Relaxed structures: P-3m1 MgBr2(0001) on P-3m1 BaMg2Sb2(0001)

12 cells of MgBr2(0001) on 7 of BaMg2Sb2(0001), with [01-10] along [5-4-10]; the film is strained by −4.6% and −4.6% in the plane and +3.4% along its normal. The learned potential PET-MAD placed the film on the substrate, for up to three pairs of terminations. DFT then relaxed up to 6 Å on each side of the interface, with the rest of the substrate held and the rest of the film rigid, and the same atoms of each slab alone.

The interface (21 Ba, 72 Br, 78 Mg and 42 Sb atoms), relaxed in r2SCAN+rVV10:
213
Lattice="-2.3879 12.4081 0 -9.5518 -8.2721 0 0 0 56" pbc="T T F"
Mg -9.556 -2.755 7.464
Mg -4.78 -2.755 7.464
Mg -7.168 1.381 7.464
Mg -2.392 1.381 7.464
Mg -9.556 5.517 7.464
Mg -4.78 5.517 7.464
Mg -2.392 9.653 7.464
Sb -9.554 -5.514 7.997
Sb -7.166 -1.378 7.997
Sb -2.39 -1.378 7.997
Sb -9.554 2.758 7.997
Sb -4.778 2.758 7.997
Sb -7.166 6.894 7.997
Sb -2.39 6.894 7.997
Ba -9.55 -8.269 10.302
Ba -7.162 -4.133 10.302
Ba -9.55 0.003 10.302
Ba -4.774 0.003 10.302
Ba -7.162 4.139 10.302
Ba -2.387 4.139 10.302
Ba -4.774 8.275 10.302
Sb -9.552 -2.757 12.484
Sb -4.776 -2.757 12.484
Sb -7.164 1.379 12.484
Sb -2.388 1.379 12.484
Sb -9.552 5.515 12.484
Sb -4.776 5.515 12.484
Sb -2.388 9.651 12.484
Mg -9.552 -5.515 13.362
Mg -7.164 -1.379 13.362
Mg -2.388 -1.379 13.362
Mg -9.552 2.757 13.362
Mg -4.776 2.757 13.362
Mg -7.164 6.893 13.362
Mg -2.388 6.893 13.362
Mg -9.552 -2.757 15.38
Mg -4.776 -2.757 15.38
Mg -7.164 1.379 15.38
Mg -2.388 1.379 15.38
Mg -9.552 5.515 15.38
Mg -4.776 5.515 15.38
Mg -2.388 9.651 15.38
Sb -9.552 -5.515 16.258
Sb -7.164 -1.379 16.258
Sb -2.388 -1.379 16.258
Sb -9.552 2.757 16.258
Sb -4.776 2.757 16.258
Sb -7.164 6.893 16.258
Sb -2.388 6.893 16.258
Ba -7.164 -4.136 18.445
Ba -9.552 0 18.445
Ba -4.776 0 18.445
Ba 0 0 18.445
Ba -7.164 4.136 18.445
Ba -2.388 4.136 18.445
Ba -4.776 8.272 18.445
Sb -9.552 -2.757 20.633
Sb -4.776 -2.757 20.633
Sb -7.164 1.379 20.633
Sb -2.388 1.379 20.633
Sb -9.552 5.515 20.633
Sb -4.776 5.515 20.633
Sb -2.388 9.651 20.633
Mg -9.552 -5.515 21.511
Mg -7.164 -1.379 21.511
Mg -2.388 -1.379 21.511
Mg -9.552 2.757 21.511
Mg -4.776 2.757 21.511
Mg -7.164 6.893 21.511
Mg -2.388 6.893 21.511
Mg -9.552 -2.757 23.529
Mg -4.776 -2.757 23.529
Mg -7.164 1.379 23.529
Mg -2.388 1.379 23.529
Mg -9.552 5.515 23.529
Mg -4.776 5.515 23.529
Mg -2.388 9.651 23.529
Sb -9.552 -5.515 24.407
Sb -7.164 -1.379 24.407
Sb -2.388 -1.379 24.407
Sb -9.552 2.757 24.407
Sb -4.776 2.757 24.407
Sb -7.164 6.893 24.407
Sb -2.388 6.893 24.407
Ba -7.168 -4.141 26.577
Ba -9.553 0.001 26.576
Ba -4.776 -0.001 26.575
Ba -11.936 4.136 26.577
Ba -7.167 4.141 26.577
Ba -2.387 4.134 26.576
Ba -4.777 8.271 26.576
Sb -9.56 -2.766 28.841
Sb -4.781 -2.764 28.84
Sb -7.169 1.385 28.84
Sb -2.38 1.376 28.837
Sb -9.555 5.516 28.817
Sb -4.78 5.521 28.848
Sb -2.382 9.65 28.844
Mg -9.545 -5.525 29.445
Mg -7.173 -1.382 29.39
Mg -2.384 -1.384 29.398
Mg -9.551 2.772 29.434
Mg -4.772 2.76 29.39
Mg -7.179 6.89 29.432
Mg -2.388 6.893 29.4
Br -9.287 -6.084 32.637
Br -8.056 6.994 32.649
Br -8.043 -2.632 32.702
Br -10.457 0.098 32.671
Br -9.28 3.515 32.651
Br -5.694 4.194 32.697
Br -2.113 4.923 32.659
Br -4.505 7.689 32.658
Br -3.345 11.146 32.681
Br -4.501 -1.944 32.769
Br -6.871 0.773 32.784
Br -3.334 1.474 32.761
Mg -7.673 -4.71 34.215
Mg -10.07 -1.963 34.227
Mg -1.729 2.871 34.249
Mg -11.281 4.231 34.204
Mg -7.672 4.911 34.218
Mg -4.099 5.614 34.217
Mg -2.914 9.057 34.215
Mg -6.481 -1.275 34.347
Mg -2.918 -0.585 34.326
Mg -8.879 1.459 34.274
Mg -5.298 2.161 34.34
Mg -6.473 8.377 34.257
Br -9.677 5.612 35.743
Br -9.663 -4.036 35.781
Br -6.087 -3.384 35.833
Br -1.288 0.808 35.813
Br -10.884 2.175 35.784
Br -7.315 2.874 35.839
Br -3.694 3.575 35.837
Br -6.091 6.293 35.787
Br -2.512 6.994 35.784
Br -4.877 9.734 35.834
Br -8.506 -0.6 35.853
Br -4.892 0.101 35.914
Br -9.275 -6.1 39.124
Br -8.081 -2.653 39.124
Br -4.499 -1.964 39.124
Br -10.469 0.104 39.124
Br -6.887 0.794 39.124
Br -3.305 1.483 39.124
Br -9.275 3.551 39.124
Br -5.693 4.24 39.124
Br -2.111 4.93 39.124
Br -8.081 6.998 39.124
Br -4.499 7.687 39.124
Br -3.305 11.134 39.124
Mg -7.683 -4.72 40.683
Mg -10.071 -1.963 40.683
Mg -6.489 -1.274 40.683
Mg -2.907 -0.584 40.683
Mg -8.877 1.484 40.683
Mg -5.295 2.173 40.683
Mg -1.713 2.862 40.683
Mg -11.265 4.241 40.683
Mg -7.683 4.93 40.683
Mg -4.101 5.62 40.683
Mg -6.489 8.377 40.683
Mg -2.907 9.066 40.683
Br -9.673 -4.031 42.242
Br -6.091 -3.342 42.242
Br -8.479 -0.585 42.242
Br -4.897 0.105 42.242
Br -1.315 0.794 42.242
Br -10.867 2.173 42.242
Br -7.285 2.862 42.242
Br -3.703 3.551 42.242
Br -9.673 5.619 42.242
Br -6.091 6.309 42.242
Br -2.509 6.998 42.242
Br -4.897 9.756 42.242
Br -9.276 -6.101 45.556
Br -8.082 -2.654 45.556
Br -4.5 -1.965 45.556
Br -10.47 0.103 45.556
Br -6.888 0.792 45.556
Br -3.307 1.482 45.556
Br -9.276 3.55 45.556
Br -5.694 4.239 45.556
Br -2.113 4.929 45.556
Br -8.082 6.997 45.556
Br -4.5 7.686 45.556
Br -3.307 11.133 45.556
Mg -7.687 -4.722 47.115
Mg -10.075 -1.964 47.115
Mg -6.493 -1.275 47.115
Mg -2.911 -0.586 47.115
Mg -8.881 1.482 47.115
Mg -5.299 2.172 47.115
Mg -1.717 2.861 47.115
Mg -11.268 4.24 47.115
Mg -7.687 4.929 47.115
Mg -4.105 5.618 47.115
Mg -6.493 8.376 47.115
Mg -2.911 9.065 47.115
Br -9.675 -4.032 48.682
Br -6.093 -3.343 48.682
Br -8.48 -0.585 48.682
Br -4.899 0.104 48.682
Br -1.317 0.794 48.682
Br -10.868 2.172 48.682
Br -7.287 2.861 48.682
Br -3.705 3.551 48.682
Br -9.675 5.619 48.682
Br -6.093 6.308 48.682
Br -2.511 6.998 48.682
Br -4.899 9.755 48.682

The strained slab of P-3m1 MgBr2(0001) alone (72 Br and 36 Mg atoms), relaxed in r2SCAN+rVV10:
108
Lattice="-2.3879 12.4081 0 -9.5518 -8.2721 0 0 0 30.24" pbc="T T F"
Br -9.28 -6.091 7.129
Br -8.087 -2.646 7.13
Br -4.504 -1.955 7.129
Br -10.476 0.112 7.129
Br -6.892 0.801 7.13
Br -3.311 1.491 7.13
Br -9.28 3.559 7.129
Br -5.698 4.248 7.13
Br -2.117 4.937 7.13
Br -8.086 7.006 7.129
Br -4.504 7.695 7.13
Br -3.31 11.142 7.129
Mg -7.689 -4.71 8.694
Mg -10.078 -1.953 8.694
Mg -6.495 -1.264 8.694
Mg -2.913 -0.574 8.694
Mg -8.883 1.494 8.694
Mg -5.302 2.183 8.695
Mg -1.719 2.873 8.695
Mg -11.271 4.252 8.694
Mg -7.689 4.941 8.694
Mg -4.107 5.631 8.696
Mg -6.495 8.388 8.694
Mg -2.914 9.077 8.695
Br -9.677 -4.024 10.253
Br -6.095 -3.334 10.252
Br -8.484 -0.577 10.252
Br -4.901 0.112 10.253
Br -1.319 0.802 10.254
Br -10.872 2.18 10.253
Br -7.29 2.87 10.253
Br -3.708 3.559 10.253
Br -9.678 5.628 10.252
Br -6.096 6.317 10.253
Br -2.514 7.007 10.255
Br -4.902 9.764 10.253
Br -9.278 -6.085 13.554
Br -8.085 -2.639 13.554
Br -4.503 -1.949 13.554
Br -10.473 0.119 13.554
Br -6.891 0.808 13.554
Br -3.309 1.497 13.554
Br -9.278 3.566 13.554
Br -5.697 4.255 13.554
Br -2.115 4.944 13.554
Br -8.085 7.012 13.554
Br -4.503 7.702 13.554
Br -3.309 11.148 13.554
Mg -7.686 -4.706 15.113
Mg -10.074 -1.948 15.113
Mg -6.492 -1.259 15.113
Mg -2.91 -0.57 15.113
Mg -8.88 1.498 15.113
Mg -5.298 2.188 15.113
Mg -1.717 2.877 15.113
Mg -11.268 4.255 15.113
Mg -7.686 4.945 15.113
Mg -4.104 5.634 15.113
Mg -6.492 8.392 15.113
Mg -2.91 9.081 15.113
Br -9.677 -4.017 16.671
Br -6.095 -3.327 16.671
Br -8.482 -0.57 16.671
Br -4.901 0.119 16.671
Br -1.319 0.809 16.671
Br -10.87 2.187 16.671
Br -7.288 2.877 16.671
Br -3.707 3.566 16.671
Br -9.677 5.634 16.671
Br -6.095 6.323 16.671
Br -2.513 7.013 16.671
Br -4.901 9.77 16.671
Br -9.28 -6.086 19.985
Br -8.086 -2.64 19.985
Br -4.504 -1.95 19.985
Br -10.474 0.118 19.985
Br -6.892 0.807 19.985
Br -3.31 1.496 19.985
Br -9.28 3.564 19.985
Br -5.698 4.254 19.985
Br -2.116 4.943 19.985
Br -8.086 7.011 19.985
Br -4.504 7.7 19.985
Br -3.31 11.147 19.985
Mg -7.69 -4.707 21.544
Mg -10.078 -1.95 21.544
Mg -6.496 -1.261 21.544
Mg -2.914 -0.571 21.544
Mg -8.884 1.497 21.544
Mg -5.302 2.186 21.544
Mg -1.72 2.876 21.544
Mg -11.272 4.254 21.544
Mg -7.69 4.943 21.544
Mg -4.108 5.633 21.544
Mg -6.496 8.39 21.544
Mg -2.914 9.079 21.544
Br -9.678 -4.017 23.111
Br -6.096 -3.328 23.111
Br -8.484 -0.571 23.111
Br -4.902 0.119 23.111
Br -1.32 0.808 23.111
Br -10.872 2.187 23.111
Br -7.29 2.876 23.111
Br -3.708 3.565 23.111
Br -9.678 5.633 23.111
Br -6.096 6.323 23.111
Br -2.514 7.012 23.111
Br -4.902 9.769 23.111
